Relaxed structures from a DFT study of Zr on Ge's site in Ge (Fd-3m)

They can include metastable forms and reference structures, such as a clean host or a free molecule. Learned potentials proposed many of the starting structures, and made any amorphous part.

A periodic cell (Ge255Zr), relaxed in r2SCAN:
256
Lattice="-11.352 11.352 11.352 11.352 -11.352 11.352 11.352 11.352 -11.352" pbc="T T T"
Ge 7.092 7.086 -7.087
Ge 9.944 9.911 -7.113
Ge 7.19 12.702 -7.011
Ge 5.677 8.502 -5.662
Ge 11.357 8.506 -5.675
Ge 8.583 11.286 -5.599
Ge 5.689 14.204 -5.626
Ge 9.931 7.091 -4.257
Ge 12.777 9.923 -4.254
Ge 15.611 7.048 -4.218
Ge 4.253 7.088 -4.246
Ge 7.083 9.91 -4.226
Ge 4.247 12.762 -4.248
Ge 19.764 2.803 -2.774
Ge 16.992 5.575 -2.774
Ge 5.674 5.668 -2.833
Ge 11.355 5.674 -2.846
Ge 8.522 8.502 -2.823
Ge 14.191 8.498 -2.832
Ge 5.673 11.354 -2.824
Ge 2.839 14.188 -2.824
Ge 7.101 1.419 -1.414
Ge 15.555 4.082 -1.376
Ge 4.256 4.247 -1.416
Ge 9.939 4.253 -1.425
Ge 7.094 7.085 -1.413
Ge 12.784 7.072 -1.411
Ge 4.25 9.927 -1.414
Ge 9.941 9.925 -1.408
Ge 7.098 12.77 -1.409
Ge 4.256 15.612 -1.409
Ge 1.41 18.456 -1.408
Ge 14.457 0.268 -0.135
Ge 2.832 0.009 0
Ge 8.524 0.004 0.005
Ge 16.361 2.172 0.05
Ge 5.677 2.829 0.004
Ge 11.366 2.828 -0.025
Ge 14.191 5.618 -0.007
Ge 2.834 5.669 -0.004
Ge 8.519 5.667 -0.002
Ge 0.001 8.516 -0.001
Ge 5.676 8.51 0
Ge 11.362 8.498 0.002
Ge 8.52 11.349 0.005
Ge 2.844 11.358 0.002
Ge 5.693 14.208 0.006
Ge 2.834 17.035 0.005
Ge 1.412 -1.41 1.414
Ge 7.104 -1.416 1.423
Ge 18.43 -1.429 1.437
Ge 12.967 -1.223 1.356
Ge 4.258 1.409 1.426
Ge 9.951 1.426 1.412
Ge 21.254 1.417 1.412
Ge 1.415 4.249 1.415
Ge 7.099 4.246 1.414
Ge 12.76 4.24 1.437
Ge -1.409 7.106 1.441
Ge 4.255 7.087 1.414
Ge 9.93 7.093 1.419
Ge 15.606 7.065 1.412
Ge 1.421 9.935 1.417
Ge 7.094 9.932 1.418
Ge 4.267 12.782 1.419
Ge 1.417 15.608 1.418
Ge -1.421 18.444 1.419
Zr 16.879 2.69 2.634
Ge 16.943 0.019 2.749
Ge 14.208 2.754 2.749
Ge 2.834 -2.829 2.831
Ge 8.532 -2.828 2.84
Ge 14.219 -2.781 2.816
Ge -0.011 0.009 2.831
Ge 5.677 -0.012 2.849
Ge 11.408 0.03 2.816
Ge 2.836 2.831 2.835
Ge 8.52 2.831 2.834
Ge 0.014 5.676 2.842
Ge 5.676 5.662 2.824
Ge 11.336 5.663 2.836
Ge -2.838 8.528 2.842
Ge 2.841 8.512 2.83
Ge 8.512 8.512 2.835
Ge -0.002 11.355 2.829
Ge 5.679 11.354 2.834
Ge 2.84 14.194 2.834
Ge -0.003 17.027 2.835
Ge -2.783 2.883 2.879
Ge 12.787 -4.22 4.233
Ge 9.97 -1.402 4.233
Ge 4.258 4.246 4.248
Ge 7.093 7.078 4.238
Ge 12.748 7.107 4.239
Ge 4.256 9.931 4.245
Ge 9.937 9.937 4.245
Ge 1.416 12.771 4.245
Ge -1.436 15.608 4.238
Ge 1.423 18.452 4.245
Ge 7.105 -4.255 4.259
Ge 4.259 -1.437 4.272
Ge 15.652 -1.411 4.267
Ge 1.418 1.414 4.258
Ge 7.1 1.415 4.255
Ge 12.779 1.462 4.267
Ge -1.382 4.279 4.303
Ge 9.924 4.254 4.265
Ge 15.539 4.353 4.341
Ge -4.236 7.133 4.303
Ge 1.427 7.098 4.257
Ge -1.417 9.942 4.257
Ge 7.096 12.777 4.251
Ge 4.262 15.611 4.251
Ge 5.675 8.491 5.643
Ge -0.024 14.19 5.643
Ge 8.505 -5.685 5.685
Ge 14.186 -5.659 5.663
Ge 5.675 -2.867 5.699
Ge 11.358 -2.832 5.67
Ge 2.839 -0.007 5.678
Ge 8.531 -0.003 5.663
Ge 14.192 0.003 5.66
Ge 0.026 2.837 5.699
Ge 5.678 2.832 5.673
Ge 11.339 2.84 5.69
Ge -2.821 5.694 5.699
Ge 2.845 5.666 5.666
Ge 8.506 5.674 5.677
Ge -5.677 8.54 5.699
Ge 0.003 8.517 5.669
Ge 11.343 8.519 5.677
Ge 2.834 11.348 5.659
Ge -2.848 11.359 5.666
Ge 8.521 11.353 5.66
Ge 5.666 14.18 5.672
Ge -2.84 17.021 5.677
Ge 2.839 17.035 5.66
Ge 14.123 5.746 5.753
Ge 7.11 9.9 7.034
Ge 1.385 15.625 7.034
Ge 9.931 -4.258 7.086
Ge 7.101 -1.423 7.084
Ge 12.776 -1.414 7.09
Ge -1.39 1.429 7.127
Ge 4.258 1.416 7.094
Ge 9.926 1.416 7.106
Ge 12.748 4.245 7.126
Ge -4.235 4.279 7.119
Ge 1.435 4.266 7.112
Ge 7.089 4.254 7.096
Ge -7.086 7.125 7.127
Ge -1.404 7.11 7.111
Ge 4.261 7.084 7.076
Ge 9.928 7.094 7.095
Ge -4.249 9.95 7.112
Ge 1.417 9.932 7.084
Ge 12.761 9.939 7.098
Ge -1.431 12.775 7.076
Ge 4.244 12.758 7.083
Ge 9.885 12.774 7.134
Ge -4.26 15.604 7.096
Ge 7.078 15.593 7.103
Ge 5.688 11.284 8.433
Ge 2.769 14.202 8.433
Ge 14.184 -8.509 8.508
Ge 11.336 -5.687 8.509
Ge 8.503 -2.853 8.509
Ge 14.18 -2.842 8.515
Ge 0.018 -0.011 8.533
Ge 5.68 -0.005 8.508
Ge 11.348 -0.009 8.515
Ge -2.831 2.839 8.532
Ge 2.848 2.838 8.521
Ge 8.505 2.837 8.519
Ge -5.676 5.684 8.532
Ge 0.009 5.686 8.528
Ge 5.674 5.677 8.511
Ge 11.34 5.684 8.529
Ge -8.526 8.532 8.533
Ge -2.828 8.524 8.528
Ge 2.834 8.492 8.485
Ge 8.511 8.517 8.506
Ge -0.022 11.349 8.485
Ge -5.677 11.363 8.521
Ge 11.335 11.354 8.52
Ge -2.838 14.189 8.511
Ge 12.763 -9.93 9.928
Ge 9.912 -7.126 9.922
Ge 7.064 -4.277 9.922
Ge 12.759 -4.268 9.932
Ge 4.26 -1.426 9.928
Ge 9.921 -1.431 9.932
Ge 1.429 1.421 9.942
Ge 7.085 1.418 9.936
Ge 12.764 1.413 9.938
Ge -1.409 4.267 9.942
Ge 4.257 4.264 9.938
Ge 9.922 4.256 9.939
Ge -4.248 7.106 9.942
Ge 1.428 7.112 9.94
Ge 7.091 7.102 9.927
Ge -7.094 9.944 9.942
Ge -1.402 9.942 9.939
Ge 4.247 9.921 9.866
Ge 9.91 9.947 9.941
Ge 1.406 12.762 9.866
Ge 6.92 12.718 9.976
Ge 8.552 -5.637 11.323
Ge 8.507 -0.003 11.348
Ge 5.665 8.529 11.327
Ge 8.455 11.354 11.345
Ge 11.339 -8.521 11.355
Ge 5.669 -2.85 11.354
Ge 2.846 -0.005 11.352
Ge 0.007 2.841 11.357
Ge 5.666 2.839 11.356
Ge 11.347 2.838 11.352
Ge -2.796 5.718 11.359
Ge 2.841 5.687 11.357
Ge 8.505 5.682 11.35
Ge -5.673 8.521 11.357
Ge 11.335 8.525 11.354
Ge 0.108 8.622 11.366
Ge 7.109 -7.08 12.669
Ge 1.427 -1.426 12.766
Ge 7.086 -1.422 12.767
Ge -1.414 1.421 12.772
Ge 4.247 1.42 12.778
Ge 9.925 1.417 12.765
Ge -4.229 4.285 12.77
Ge 1.421 4.266 12.775
Ge 7.084 4.262 12.766
Ge -7.093 7.101 12.772
Ge 4.264 7.113 12.764
Ge -1.354 7.161 12.765
Ge 5.721 -5.62 14.231
Ge 2.847 -2.849 14.183
Ge 0.009 -0.003 14.183
Ge 5.668 -0.002 14.187
Ge -2.831 2.846 14.189
Ge 2.825 2.84 14.201
Ge 8.499 2.839 14.176
Ge -5.669 5.684 14.189
Ge 0.01 5.695 14.192
Ge 5.668 5.683 14.186
Ge 8.501 8.499 14.188
Ge 4.251 -1.419 15.61
Ge 1.4 1.422 15.624
Ge 7.084 1.421 15.6
Ge -1.418 4.267 15.611
Ge 4.252 4.263 15.607
Ge 2.83 0.001 17.03
Ge 5.67 2.841 17.025
Ge -0.03 2.837 17.051
Ge 4.254 1.42 18.446
Ge 1.414 4.264 18.436

A periodic cell (Ge255Zr), relaxed in r2SCAN:
256
Lattice="-11.352 11.352 11.352 11.352 -11.352 11.352 11.352 11.352 -11.352" pbc="T T T"
Ge 14.184 8.515 -8.514
Ge 11.345 11.349 -8.516
Ge 12.764 7.096 -7.096
Ge 9.926 9.929 -7.097
Ge 8.503 5.676 -5.675
Ge 14.18 5.688 -5.663
Ge 11.341 8.511 -5.674
Ge 8.492 11.339 -5.682
Ge 7.081 4.261 -4.257
Ge 12.764 4.255 -4.255
Ge 9.918 7.099 -4.253
Ge 7.057 9.934 -4.264
Ge 12.769 9.928 -4.262
Ge 9.943 12.747 -4.283
Ge 7.07 15.62 -4.283
Ge 5.645 5.689 -2.868
Ge 8.502 2.84 -2.842
Ge 14.184 2.837 -2.836
Ge 11.341 5.677 -2.84
Ge 8.476 8.509 -2.842
Ge 5.518 11.194 -2.818
Ge 11.352 11.347 -2.838
Ge 5.67 17.029 -2.838
Ge 3.059 8.733 -2.621
Ge 7.167 12.843 -1.497
Ge 1.42 1.423 -1.419
Ge 7.09 1.419 -1.419
Ge 4.252 4.268 -1.422
Ge 9.926 4.254 -1.422
Ge 15.607 4.255 -1.419
Ge 7.058 7.087 -1.416
Ge 12.769 7.09 -1.424
Ge 9.924 9.918 -1.433
Ge 4.242 15.601 -1.433
Ge 5.521 8.533 -0.154
Ge 2.856 11.199 -0.153
Zr 5.52 11.196 -0.155
Ge 2.834 0 -0.001
Ge 14.187 -0.002 0.001
Ge 5.666 2.84 -0.009
Ge 11.345 2.835 -0.002
Ge 17.024 2.834 0
Ge 2.807 5.69 -0.03
Ge 8.493 5.669 -0.012
Ge 14.187 5.673 0
Ge 11.352 8.513 -0.004
Ge 8.576 11.376 0.025
Ge 5.699 14.253 0.025
Ge 2.837 17.029 -0.004
Ge 12.772 -1.42 1.424
Ge 18.442 -1.42 1.419
Ge 4.255 1.419 1.415
Ge 9.931 1.413 1.418
Ge 15.607 1.414 1.419
Ge 21.283 1.417 1.414
Ge 7.091 4.247 1.416
Ge 12.772 4.247 1.416
Ge 1.418 4.261 1.406
Ge 18.445 4.255 1.414
Ge 4.259 7.087 1.384
Ge 9.943 7.068 1.396
Ge 15.609 7.091 1.416
Ge 1.411 9.935 1.384
Ge 1.392 15.62 1.396
Ge 1.414 21.285 1.416
Ge 7.167 9.854 1.493
Ge 4.177 12.844 1.493
Ge 8.513 -2.833 2.838
Ge 14.188 -2.84 2.845
Ge 19.854 -2.843 2.841
Ge 5.672 -0.001 2.835
Ge 11.346 -0.004 2.839
Ge 17.018 -0.01 2.841
Ge 2.833 2.84 2.828
Ge 8.511 2.831 2.836
Ge 14.185 2.827 2.841
Ge 19.863 2.835 2.832
Ge 0 5.676 2.829
Ge 5.663 5.669 2.818
Ge 11.355 5.663 2.839
Ge 17.025 5.669 2.836
Ge 2.833 8.509 2.801
Ge 14.191 8.508 2.838
Ge -0.007 11.339 2.819
Ge -0.014 17.031 2.84
Ge 8.58 8.445 2.905
Ge 5.699 11.376 2.902
Ge 2.768 14.256 2.905
Ge 1.42 1.416 4.247
Ge 18.443 1.415 4.248
Ge -1.42 4.256 4.247
Ge 1.422 7.099 4.243
Ge 12.772 -4.256 4.27
Ge 18.433 -4.258 4.261
Ge 7.099 -4.249 4.265
Ge 4.255 -1.42 4.256
Ge 9.937 -1.427 4.262
Ge 15.604 -1.424 4.269
Ge 7.093 1.413 4.256
Ge 12.77 1.405 4.261
Ge 9.932 4.246 4.257
Ge 4.253 4.254 4.251
Ge 15.605 4.25 4.255
Ge 7.07 7.068 4.269
Ge 12.772 7.088 4.256
Ge -1.423 9.929 4.252
Ge 4.242 9.918 4.25
Ge 9.955 9.942 4.28
Ge 1.392 12.747 4.269
Ge 7.122 12.799 4.29
Ge -1.43 15.608 4.257
Ge 4.266 15.631 4.28
Ge 8.517 -5.667 5.685
Ge 14.202 -5.664 5.689
Ge 16.997 -2.87 5.689
Ge 5.674 -2.833 5.68
Ge 11.365 -2.826 5.69
Ge 2.835 -0.001 5.673
Ge 8.514 -0.004 5.672
Ge 14.158 -0.031 5.69
Ge 0.003 2.838 5.664
Ge 5.673 2.835 5.67
Ge 11.352 2.828 5.677
Ge 17.015 2.817 5.67
Ge -2.838 5.679 5.664
Ge 2.834 5.677 5.666
Ge 8.514 5.663 5.68
Ge 14.187 5.665 5.678
Ge 0 8.511 5.666
Ge 5.67 8.513 5.678
Ge 11.363 8.504 5.689
Ge -2.842 11.349 5.67
Ge 2.837 11.347 5.678
Ge 8.522 11.348 5.695
Ge -0.014 14.191 5.68
Ge 5.672 14.198 5.695
Ge 7.099 -7.088 7.103
Ge 12.772 -7.083 7.097
Ge 4.258 -4.253 7.1
Ge 9.945 -4.256 7.097
Ge 7.099 -1.42 7.097
Ge 4.257 1.415 7.092
Ge 9.937 1.405 7.095
Ge 15.61 1.382 7.088
Ge 7.091 4.247 7.098
Ge 12.774 4.242 7.099
Ge 1.419 4.255 7.089
Ge -1.422 7.096 7.089
Ge 4.251 7.089 7.094
Ge 9.931 7.088 7.097
Ge 15.603 7.093 7.09
Ge -4.261 9.933 7.092
Ge 1.413 9.927 7.094
Ge 7.091 9.928 7.099
Ge -7.097 12.775 7.097
Ge -1.43 12.767 7.098
Ge 4.251 12.767 7.099
Ge 15.525 -4.2 7.153
Ge 12.829 -1.502 7.154
Ge -2.773 2.903 8.446
Ge 8.513 -8.514 8.52
Ge 14.188 -8.508 8.513
Ge 5.675 -5.673 8.52
Ge 11.366 -5.662 8.527
Ge 2.835 -2.837 8.516
Ge 8.52 -2.839 8.513
Ge 5.676 -0.002 8.512
Ge 11.365 -0.031 8.484
Ge 2.839 2.837 8.509
Ge 8.516 2.827 8.51
Ge 14.185 2.8 8.51
Ge 0.011 5.687 8.505
Ge 5.675 5.672 8.512
Ge 11.352 5.665 8.512
Ge -8.513 8.511 8.516
Ge -2.839 8.515 8.509
Ge 2.839 8.515 8.512
Ge 8.513 8.508 8.516
Ge 5.673 11.349 8.517
Ge -5.679 11.352 8.512
Ge -0.004 11.351 8.512
Ge 9.937 -7.091 9.926
Ge 7.099 -4.256 9.933
Ge 12.83 -4.197 9.851
Ge 4.258 -1.421 9.932
Ge 9.944 -1.423 9.93
Ge 1.422 1.415 9.929
Ge 7.094 1.414 9.933
Ge 12.763 1.383 9.936
Ge -1.398 4.279 9.943
Ge 4.255 4.255 9.932
Ge 9.929 4.251 9.93
Ge -4.261 7.098 9.929
Ge 1.423 7.099 9.935
Ge 7.091 7.091 9.934
Ge 12.765 7.093 9.928
Ge -7.098 9.934 9.932
Ge -1.422 9.932 9.932
Ge 4.255 9.931 9.935
Ge 9.931 9.931 9.933
Ge 1.415 12.767 9.934
Ge 7.092 12.769 9.933
Ge 11.347 -8.514 11.349
Ge 8.514 -5.681 11.349
Ge 11.366 -2.868 11.322
Ge 2.84 -0.003 11.35
Ge 8.516 -0.01 11.343
Ge 0.018 2.846 11.349
Ge 5.675 2.834 11.349
Ge 11.345 2.818 11.34
Ge -2.83 5.694 11.349
Ge -2.843 11.351 11.349
Ge 5.676 -2.841 11.351
Ge 2.842 5.679 11.352
Ge 8.51 5.669 11.35
Ge -5.679 8.516 11.35
Ge 0.002 8.519 11.352
Ge 5.674 8.511 11.353
Ge 11.348 8.511 11.352
Ge 8.51 11.348 11.352
Ge 9.937 -4.258 12.758
Ge 1.422 -1.424 12.768
Ge 7.094 -1.42 12.767
Ge -1.387 1.447 12.8
Ge 4.255 1.416 12.769
Ge 9.922 1.415 12.768
Ge -4.23 4.289 12.8
Ge 1.426 4.264 12.776
Ge 7.088 4.255 12.77
Ge -7.101 7.098 12.768
Ge -1.412 7.102 12.776
Ge 4.255 7.096 12.776
Ge 9.922 7.097 12.768
Ge -4.26 9.932 12.769
Ge 8.516 -2.843 14.179
Ge 0.018 -0.004 14.199
Ge 5.675 -0.004 14.187
Ge 2.843 2.837 14.19
Ge 8.507 2.835 14.188
Ge -2.821 2.855 14.208
Ge -5.68 5.694 14.199
Ge 0.008 5.684 14.194
Ge 5.672 5.671 14.191
Ge 7.091 -4.255 15.599
Ge 4.255 -1.421 15.608
Ge 1.426 1.423 15.617
Ge 7.088 1.417 15.608
Ge -1.405 4.271 15.624
Ge 4.249 4.26 15.613
Ge 5.675 -2.841 17.025
Ge 2.843 -0.001 17.032
Ge 0.008 2.841 17.037
Ge 5.672 2.838 17.024
Ge 1.423 -1.417 18.452
Ge -1.412 1.423 18.455
Ge 0.002 -0.001 19.872

A periodic cell (Ge255Zr), relaxed in HSE06:
256
Lattice="-11.372 11.372 11.372 11.372 -11.372 11.372 11.372 11.372 -11.372" pbc="T T T"
Ge 11.349 11.27 -8.61
Ge 7.106 7.107 -7.103
Ge 9.933 9.943 -7.108
Ge 8.53 5.689 -5.681
Ge 11.377 8.534 -5.691
Ge 5.721 8.565 -5.683
Ge 8.638 11.482 -5.68
Ge 5.69 14.221 -5.691
Ge 7.106 4.268 -4.261
Ge 4.286 7.13 -4.266
Ge 9.953 7.117 -4.267
Ge 15.638 7.103 -4.265
Ge 7.171 10.015 -4.294
Ge 4.273 12.796 -4.267
Ge 12.794 9.943 -4.248
Ge 7.099 15.638 -4.248
Ge 8.542 8.559 -2.856
Ge 5.715 11.386 -2.856
Ge 2.844 2.849 -2.841
Ge 8.525 2.844 -2.84
Ge 5.689 5.696 -2.839
Ge 11.367 5.689 -2.845
Ge 17.057 5.682 -2.845
Ge 2.852 8.533 -2.839
Ge 14.216 8.519 -2.837
Ge 2.846 14.21 -2.845
Ge 5.676 17.059 -2.837
Ge 9.979 10.015 -1.486
Ge 7.171 12.823 -1.486
Ge 7.101 1.424 -1.415
Ge 12.789 1.423 -1.423
Ge 4.261 4.271 -1.415
Ge 9.946 4.268 -1.421
Ge 15.613 4.267 -1.443
Ge 1.427 7.104 -1.415
Ge 7.117 7.127 -1.432
Ge 12.788 7.107 -1.42
Ge 4.283 9.961 -1.432
Ge 1.424 12.79 -1.421
Ge 4.263 15.632 -1.42
Ge 8.528 0.005 0.001
Ge 14.211 0.003 0.001
Ge 5.676 2.846 0.009
Ge 11.368 2.846 -0.001
Ge 17.021 2.839 -0.034
Ge 2.834 5.678 0.019
Ge 8.524 5.696 -0.003
Ge 14.207 5.686 -0.002
Ge 0.002 8.52 0.009
Ge 5.688 8.532 -0.003
Ge 11.368 8.565 -0.036
Ge 2.852 11.368 -0.003
Ge 8.542 11.386 -0.03
Ge 0.002 14.212 -0.001
Ge 5.721 14.212 -0.036
Ge 2.842 17.051 -0.002
Ge 12.795 -1.4 1.444
Ge 18.476 -1.424 1.423
Ge 4.256 1.407 1.429
Ge 9.949 1.425 1.423
Ge 15.631 1.423 1.419
Ge 21.316 1.416 1.416
Ge 1.402 4.246 1.447
Ge 7.1 4.271 1.425
Ge 12.79 4.265 1.422
Ge 18.423 4.274 1.366
Ge 4.263 7.107 1.422
Ge 9.952 7.13 1.399
Ge 15.626 7.111 1.418
Ge 1.427 9.944 1.425
Ge 12.788 9.95 1.422
Ge 7.117 9.961 1.402
Ge -1.418 12.793 1.423
Ge 4.286 12.795 1.399
Ge 1.421 15.634 1.422
Ge 7.106 15.632 1.422
Ge -1.421 18.475 1.419
Ge 4.268 18.47 1.418
Ge 1.43 21.267 1.366
Ge 8.531 -2.843 2.847
Ge 5.694 -0.006 2.846
Ge 17.048 -0.006 2.842
Ge 8.526 2.849 2.841
Ge 14.212 2.845 2.843
Ge 19.798 2.821 2.762
Ge 11.368 5.7 2.829
Ge 17.044 5.691 2.838
Ge 8.524 8.533 2.833
Ge 14.207 8.531 2.843
Ge 0.005 11.37 2.841
Ge 5.689 11.368 2.833
Ge 11.367 11.374 2.84
Ge 2.857 14.212 2.829
Ge 8.53 14.21 2.84
Ge 0.001 17.056 2.843
Ge 5.687 17.051 2.843
Ge 2.848 19.888 2.838
Ge 14.214 -2.841 2.851
Ge 11.369 0.014 2.856
Ge 2.805 2.787 2.88
Ge -0.056 5.649 2.88
Ge 5.666 5.678 2.851
Ge 2.834 8.51 2.851
Ge -2.83 14.213 2.856
Ge 12.793 -4.264 4.267
Ge 4.319 -1.477 4.255
Ge 9.951 -1.42 4.268
Ge 15.635 -1.422 4.269
Ge 1.432 1.14 4.253
Ge 7.11 1.423 4.265
Ge 12.795 1.427 4.272
Ge 18.471 1.405 4.264
Ge 4.238 4.246 4.283
Ge -1.705 4.276 4.253
Ge 9.95 4.273 4.256
Ge 15.634 4.265 4.264
Ge 1.402 7.082 4.283
Ge 7.1 7.104 4.259
Ge 12.79 7.108 4.264
Ge 4.261 9.944 4.259
Ge 9.946 9.95 4.261
Ge -1.421 9.954 4.265
Ge -4.264 12.795 4.268
Ge 1.429 12.794 4.256
Ge 7.106 12.79 4.261
Ge -1.417 15.639 4.272
Ge 4.264 15.634 4.264
Ge 1.422 18.478 4.264
Zr 0.533 3.377 5.152
Ge 14.229 -5.672 5.689
Ge 5.72 -2.879 5.69
Ge 11.374 -2.842 5.689
Ge 2.923 -0.102 5.708
Ge 8.529 0 5.688
Ge 14.218 0.002 5.691
Ge 5.686 2.837 5.692
Ge 11.369 2.847 5.682
Ge 2.805 5.649 5.742
Ge 8.526 5.688 5.68
Ge 14.212 5.686 5.684
Ge -2.946 5.767 5.708
Ge -0.007 8.53 5.692
Ge 5.676 8.52 5.684
Ge 11.368 8.53 5.683
Ge -2.843 11.373 5.688
Ge 2.844 11.37 5.68
Ge 8.525 11.369 5.685
Ge -5.686 14.218 5.689
Ge 0.003 14.213 5.682
Ge 5.686 14.212 5.683
Ge 2.842 17.056 5.684
Ge -1.14 1.704 6.825
Ge 12.801 -7.099 7.107
Ge 9.954 -4.266 7.108
Ge 7.112 -1.425 7.108
Ge 12.796 -1.422 7.111
Ge 4.27 1.416 7.113
Ge 9.952 1.422 7.108
Ge 7.11 4.264 7.106
Ge 12.795 4.257 7.103
Ge -1.428 7.114 7.113
Ge 4.256 7.1 7.122
Ge 9.949 7.106 7.104
Ge 15.631 7.11 7.107
Ge 7.101 9.945 7.105
Ge -4.269 9.956 7.108
Ge 1.421 9.954 7.106
Ge 12.789 9.952 7.106
Ge -7.11 12.797 7.108
Ge -1.422 12.795 7.107
Ge 4.262 12.793 7.104
Ge 1.413 15.639 7.103
Ge 7.108 15.633 7.106
Ge 1.433 4.276 7.389
Ge -0.007 0.11 8.419
Ge -2.734 2.837 8.419
Ge 11.377 -5.684 8.531
Ge 8.533 -2.843 8.529
Ge 5.69 -0.006 8.535
Ge 11.373 -0.003 8.532
Ge 8.529 2.841 8.529
Ge 5.694 5.683 8.535
Ge 11.369 5.673 8.516
Ge -2.85 8.534 8.535
Ge 2.839 8.538 8.535
Ge 8.528 8.529 8.525
Ge 14.211 8.529 8.527
Ge -5.687 11.377 8.529
Ge -0.003 11.373 8.529
Ge 5.685 11.372 8.525
Ge 2.829 14.213 8.516
Ge 2.923 2.821 8.631
Ge -0.023 5.767 8.631
Ge 12.793 -9.949 9.947
Ge 9.951 -7.108 9.947
Ge 7.105 -4.261 9.946
Ge 9.951 4.261 9.95
Ge 12.795 7.085 9.929
Ge -7.105 9.949 9.946
Ge 9.949 9.947 9.945
Ge 7.103 12.793 9.945
Ge 4.262 -1.424 9.954
Ge 9.952 -1.428 9.957
Ge 1.422 1.405 9.959
Ge 7.112 1.421 9.954
Ge -1.439 4.266 9.959
Ge 4.32 4.274 10.006
Ge -4.268 7.106 9.954
Ge 7.112 7.111 9.952
Ge 1.43 7.163 10.006
Ge -1.423 9.956 9.954
Ge 4.267 9.955 9.952
Ge 11.367 8.493 11.338
Ge 11.365 -8.535 11.371
Ge 8.522 -5.689 11.363
Ge 5.684 -2.843 11.373
Ge 2.844 -0.006 11.382
Ge 8.533 0 11.373
Ge 0.005 2.849 11.367
Ge 5.72 2.839 11.408
Ge -2.85 5.688 11.382
Ge 2.848 5.691 11.385
Ge 8.531 5.682 11.373
Ge -5.687 8.528 11.373
Ge 5.685 8.529 11.373
Ge -0.005 8.563 11.408
Ge -8.533 11.366 11.363
Ge 8.522 11.366 11.367
Ge 9.935 -4.272 12.802
Ge 7.105 -1.417 12.79
Ge -1.419 1.424 12.784
Ge 4.266 1.422 12.798
Ge 1.422 4.265 12.796
Ge 7.128 4.267 12.816
Ge -1.421 7.11 12.798
Ge 4.268 7.111 12.803
Ge -4.26 9.949 12.79
Ge 8.522 -2.834 14.218
Ge 5.685 0.002 14.219
Ge 2.842 2.845 14.217
Ge 0.001 5.686 14.217
Ge 5.687 5.686 14.223
Ge 8.522 8.519 14.214
Ge 7.051 -4.209 15.627
Ge 4.241 -1.4 15.634
Ge 1.413 1.427 15.634
Ge -1.417 4.257 15.634
Ge 4.264 4.265 15.639
Ge -4.244 7.085 15.634
Ge 5.649 -2.809 17.062
Ge 2.829 0.014 17.06
Ge 0.003 2.847 17.06
Ge -2.83 5.673 17.06
Ge -1.422 1.422 18.478
Ge -0.003 0.001 19.9
Ge -2.843 2.841 19.9
